Relaxed crystal structures

TiNb2Cu (P4/nmm), relaxed in r2SCAN:
{"group": "P4/nmm", "origin": 2, "cell": {"a": 3.235, "c": 12.335}, "sites": [["Nb", "2c", 0.25, 0.25, 0.0693], ["Ti", "2c", 0.25, 0.25, 0.3364], ["Nb", "2c", 0.25, 0.25, 0.7974], ["Cu", "2c", 0.25, 0.25, 0.5508]]}

Ti2MoCu (P4/nmm), relaxed in r2SCAN:
{"group": "P4/nmm", "origin": 2, "cell": {"a": 3.181, "c": 11.971}, "sites": [["Ti", "2c", 0.25, 0.25, 0.0805], ["Ti", "2c", 0.25, 0.25, 0.3277], ["Mo", "2c", 0.25, 0.25, 0.7979], ["Cu", "2c", 0.25, 0.25, 0.5515]]}

TiV2Cu (P4/nmm), relaxed in r2SCAN:
{"group": "P4/nmm", "origin": 2, "cell": {"a": 3.073, "c": 11.812}, "sites": [["V", "2c", 0.25, 0.25, 0.0602], ["Ti", "2c", 0.25, 0.25, 0.3234], ["V", "2c", 0.25, 0.25, 0.8132], ["Cu", "2c", 0.25, 0.25, 0.554]]}

Ti2Nb3Cu2 (I4/mmm), relaxed in r2SCAN:
{"group": "I4/mmm", "cell": {"a": 3.215, "c": 21.471}, "sites": [["Nb", "2a", 0, 0, 0], ["Nb", "4e", 0, 0, 0.4226], ["Ti", "4e", 0, 0, 0.1559], ["Cu", "4e", 0, 0, 0.2793]]}

TiNb2Cu (P4/nmm), relaxed in r2SCAN:
{"group": "P4/nmm", "origin": 2, "cell": {"a": 3.227, "c": 24.773}, "sites": [["Nb", "2c", 0.25, 0.25, 0.0336], ["Nb", "2c", 0.25, 0.25, 0.8975], ["Nb", "2c", 0.25, 0.25, 0.1715], ["Nb", "2c", 0.25, 0.25, 0.7625], ["Ti", "2c", 0.25, 0.25, 0.3042], ["Cu", "2c", 0.25, 0.25, 0.6398], ["Cu", "2c", 0.25, 0.25, 0.4113], ["Ti", "2c", 0.25, 0.25, 0.5335]]}

TiNb2Cu (R-3m), relaxed in r2SCAN:
{"group": "R-3m", "cell": {"a": 4.426, "c": 22.745}, "sites": [["Ti", "6c", 0, 0, 0.0599], ["Nb", "6c", 0, 0, 0.1902], ["Cu", "6c", 0, 0, 0.314], ["Nb", "6c", 0, 0, 0.4323]]}
